Relaxed structures: Cm AlGa3N4(010) [wurtzite (11-20)] on R-3c NdAlO3(01-12)

1 cell of AlGa3N4(010) on 2 of NdAlO3(01-12), with [001] along [2-1-10]; the film is strained by +2.7% and −2.9% in the plane and +0.5% along its normal. The learned potential PET-MAD placed the film on the substrate, for up to three pairs of terminations. DFT then relaxed up to 6 Å on each side of the interface, with the rest of the substrate held and the rest of the film rigid, and the same atoms of each slab alone.

The interface (32 Al, 36 Ga, 48 N, 20 Nd and 60 O atoms), relaxed in r2SCAN+rVV10:
196
Lattice="0 5.3164 0 -10.5525 0 0 0 0 51.84" pbc="T T F"
O -5.407 0.335 6.737
O -0.13 0.335 6.737
Nd -5.406 2.441 7.005
Nd -0.13 2.441 7.005
O -9.393 3.875 8.521
O -6.732 3.905 8.512
O -4.117 3.875 8.521
O -1.456 3.905 8.512
Al -5.412 5.244 8.533
Al -0.136 5.244 8.533
O -9.35 1.379 8.798
O -6.714 1.403 8.804
O -4.074 1.379 8.798
O -1.438 1.403 8.804
Al -8.046 2.703 8.875
Al -2.77 2.703 8.875
Nd -8.063 0.046 10.494
Nd -2.787 0.046 10.494
O -5.392 5.121 10.543
O -0.116 5.121 10.543
Nd -5.42 2.658 10.611
Nd -0.144 2.658 10.611
O -8.033 2.876 10.655
O -2.757 2.876 10.655
O -6.812 1.217 12.321
O -1.536 1.217 12.321
O -9.444 1.426 12.334
O -4.167 1.426 12.334
Al -5.397 0 12.498
Al -0.121 0 12.498
Al -8.035 2.658 12.498
Al -2.759 2.658 12.498
O -6.59 3.862 12.675
O -1.314 3.862 12.675
O -9.228 4.113 12.675
O -3.952 4.113 12.675
Nd -8.015 0 14.371
Nd -2.739 0 14.371
O -5.377 0.251 14.371
O -0.101 0.251 14.371
O -8.015 2.408 14.371
O -2.739 2.408 14.371
Nd -5.377 2.658 14.371
Nd -0.101 2.658 14.371
O -9.44 3.862 16.067
O -4.164 3.862 16.067
O -6.802 4.113 16.067
O -1.526 4.113 16.067
Al -5.357 0 16.243
Al -0.081 0 16.243
Al -7.995 2.658 16.243
Al -2.719 2.658 16.243
O -9.188 1.204 16.42
O -3.912 1.204 16.42
O -6.55 1.454 16.42
O -1.273 1.454 16.42
Nd -7.975 0 18.116
Nd -2.699 0 18.116
Nd -5.337 2.658 18.116
Nd -0.06 2.658 18.116
O -7.975 2.909 18.116
O -2.699 2.909 18.116
O -5.337 5.066 18.116
O -0.06 5.066 18.116
O -6.762 1.204 19.812
O -1.486 1.204 19.812
O -9.4 1.454 19.812
O -4.124 1.454 19.812
Al -5.317 0.002 20.005
Al -0.042 0.002 20.005
Al -7.955 2.657 19.967
Al -2.678 2.656 19.967
O -6.514 3.865 20.175
O -1.236 3.865 20.174
O -9.147 4.122 20.191
O -3.868 4.121 20.193
O -7.972 2.39 21.801
O -2.681 2.39 21.805
Nd -10.549 2.653 21.836
Nd -5.271 2.653 21.836
O -5.32 0.242 21.916
O -0.048 0.241 21.921
Nd -7.914 5.29 21.96
Nd -2.633 5.289 21.964
Al -7.939 2.63 23.556
Al -2.662 2.627 23.561
O -9.259 3.945 23.59
O -6.624 3.942 23.577
O -3.983 3.938 23.579
O -1.346 3.945 23.602
Al -5.3 0.03 23.859
Al -0.021 0.033 23.878
O -9.247 1.404 23.933
O -6.6 1.433 23.895
O -3.97 1.401 23.929
O -1.323 1.43 23.909
Nd -5.311 2.726 25.335
Nd -0.031 2.734 25.331
O -5.386 5.002 25.694
O -0.076 5.024 25.744
Al -10.276 0.184 27.421
Ga -4.973 0.171 27.448
N -8.435 0.137 27.539
N -3.084 0.098 27.491
N -0.457 1.932 27.549
N -5.723 1.972 27.59
Ga -7.561 1.708 27.789
Ga -2.293 1.713 27.795
N -5.711 4.577 29.046
N -0.406 4.648 29.041
Ga -10.321 2.829 29.094
N -8.365 2.803 29.114
Al -5.06 2.826 29.107
N -3.14 2.799 29.107
Ga -7.684 4.587 29.061
Ga -2.381 4.568 29.052
Al -10.325 0.153 30.647
N -8.4 0.138 30.685
Ga -5.038 0.149 30.652
N -3.071 0.124 30.676
Ga -7.667 1.922 30.72
Ga -2.413 1.929 30.721
N -0.444 1.916 30.686
N -5.687 1.984 30.696
Ga -10.321 2.809 32.267
N -8.359 2.803 32.277
Al -5.057 2.814 32.273
N -3.135 2.808 32.275
Ga -7.69 4.606 32.266
N -5.716 4.575 32.256
Ga -2.389 4.593 32.264
N -0.408 4.641 32.253
Al -10.332 0.146 33.852
Ga -5.043 0.144 33.853
N -3.078 0.142 33.852
N -8.408 0.151 33.852
Ga -7.669 1.935 33.852
Ga -2.413 1.947 33.852
N -0.438 1.907 33.853
N -5.688 1.975 33.852
Ga -10.319 2.802 35.441
N -8.354 2.8 35.44
Al -5.056 2.804 35.44
N -3.131 2.809 35.44
Ga -7.689 4.605 35.44
N -5.714 4.565 35.441
Ga -2.393 4.593 35.44
N -0.412 4.633 35.44
Al -10.332 0.146 37.028
Ga -5.043 0.144 37.029
N -3.078 0.142 37.028
N -8.408 0.151 37.028
Ga -7.669 1.935 37.028
Ga -2.413 1.947 37.028
N -0.438 1.907 37.029
N -5.688 1.975 37.029
Ga -10.319 2.802 38.617
N -8.354 2.8 38.616
Al -5.056 2.804 38.616
N -3.131 2.809 38.616
Ga -7.689 4.605 38.616
N -5.714 4.565 38.617
Ga -2.393 4.593 38.616
N -0.412 4.633 38.617
Al -10.332 0.146 40.204
Ga -5.043 0.144 40.205
N -3.078 0.142 40.204
N -8.408 0.151 40.204
Ga -7.669 1.935 40.204
Ga -2.413 1.947 40.204
N -0.438 1.907 40.205
N -5.688 1.975 40.205
Ga -10.316 2.81 41.769
N -8.349 2.785 41.804
Al -5.049 2.811 41.767
N -3.124 2.795 41.795
Ga -7.684 4.594 41.769
N -5.711 4.573 41.792
Ga -2.391 4.585 41.774
N -0.407 4.641 41.786
N -8.414 0.136 43.39
N -3.085 0.138 43.387
Al -10.338 0.162 43.396
Ga -5.047 0.16 43.417
Ga -7.672 1.909 43.428
Ga -2.417 1.924 43.425
N -0.442 1.905 43.379
N -5.696 1.972 43.366
Al -4.937 2.982 44.731
Ga -10.179 2.967 44.752
Ga -7.561 4.42 44.762
Ga -2.273 4.4 44.766
N -0.454 4.614 44.902
N -8.368 2.768 45.004
N -3.169 2.801 44.954
N -5.747 4.574 44.959

The strained slab of Cm AlGa3N4(010) [wurtzite (11-20)] alone (12 Al, 36 Ga and 48 N atoms), relaxed in r2SCAN+rVV10:
96
Lattice="0 5.3164 0 -10.5525 0 0 0 0 30.72" pbc="T T F"
N -8.537 0.117 6.633
N -3.183 0.088 6.587
N -0.562 1.895 6.638
N -5.824 1.925 6.695
Ga -4.996 0.28 6.834
Ga -7.644 1.721 6.82
Ga -2.38 1.744 6.819
Al -10.304 0.305 6.86
Ga -10.417 2.8 8.177
N -8.458 2.772 8.206
Al -5.155 2.796 8.194
N -3.231 2.774 8.202
N -5.818 4.54 8.214
Ga -2.493 4.548 8.164
Ga -7.79 4.56 8.167
N -0.514 4.612 8.231
Al -10.42 0.134 9.828
N -8.496 0.114 9.801
Ga -5.134 0.129 9.821
N -3.167 0.103 9.793
Ga -7.759 1.904 9.815
Ga -2.504 1.912 9.817
N -0.532 1.895 9.806
N -5.776 1.961 9.814
Ga -10.411 2.782 11.389
N -8.448 2.776 11.391
Al -5.147 2.785 11.393
N -3.225 2.781 11.39
N -5.812 4.543 11.394
Ga -7.785 4.581 11.387
Ga -2.486 4.569 11.385
N -0.505 4.611 11.397
Al -10.423 0.123 12.976
N -8.499 0.128 12.976
Ga -5.134 0.121 12.977
N -3.17 0.119 12.976
Ga -7.761 1.912 12.976
Ga -2.504 1.924 12.976
N -0.529 1.884 12.977
N -5.779 1.952 12.976
Ga -10.41 2.779 14.565
N -8.446 2.777 14.564
Al -5.147 2.781 14.564
N -3.223 2.786 14.564
N -5.806 4.543 14.565
Ga -7.78 4.582 14.564
Ga -2.484 4.57 14.564
N -0.503 4.61 14.565
Al -10.423 0.123 16.152
N -8.499 0.128 16.152
Ga -5.134 0.121 16.153
N -3.17 0.119 16.152
Ga -7.761 1.912 16.152
Ga -2.504 1.924 16.152
N -0.529 1.884 16.153
N -5.779 1.952 16.153
Ga -10.41 2.779 17.741
N -8.446 2.777 17.74
Al -5.147 2.781 17.74
N -3.223 2.786 17.74
N -5.806 4.543 17.741
Ga -7.78 4.582 17.74
Ga -2.484 4.57 17.74
N -0.503 4.61 17.741
Al -10.423 0.123 19.328
N -8.499 0.128 19.328
Ga -5.134 0.121 19.329
N -3.17 0.119 19.328
Ga -7.761 1.912 19.328
Ga -2.504 1.924 19.328
N -0.529 1.884 19.329
N -5.779 1.952 19.329
Ga -10.407 2.788 20.893
N -8.441 2.762 20.928
Al -5.141 2.788 20.891
N -3.216 2.772 20.919
Ga -7.775 4.572 20.893
N -5.803 4.55 20.916
Ga -2.482 4.563 20.898
N -0.498 4.619 20.91
Al -10.429 0.139 22.52
N -8.505 0.113 22.514
Ga -5.138 0.138 22.541
N -3.177 0.115 22.511
N -5.787 1.95 22.49
Ga -2.508 1.902 22.549
N -0.533 1.883 22.503
Ga -7.763 1.887 22.552
Ga -10.27 2.945 23.876
Al -5.028 2.96 23.855
Ga -7.652 4.398 23.886
Ga -2.364 4.378 23.89
N -0.546 4.592 24.026
N -8.459 2.745 24.128
N -3.26 2.779 24.078
N -5.838 4.551 24.083
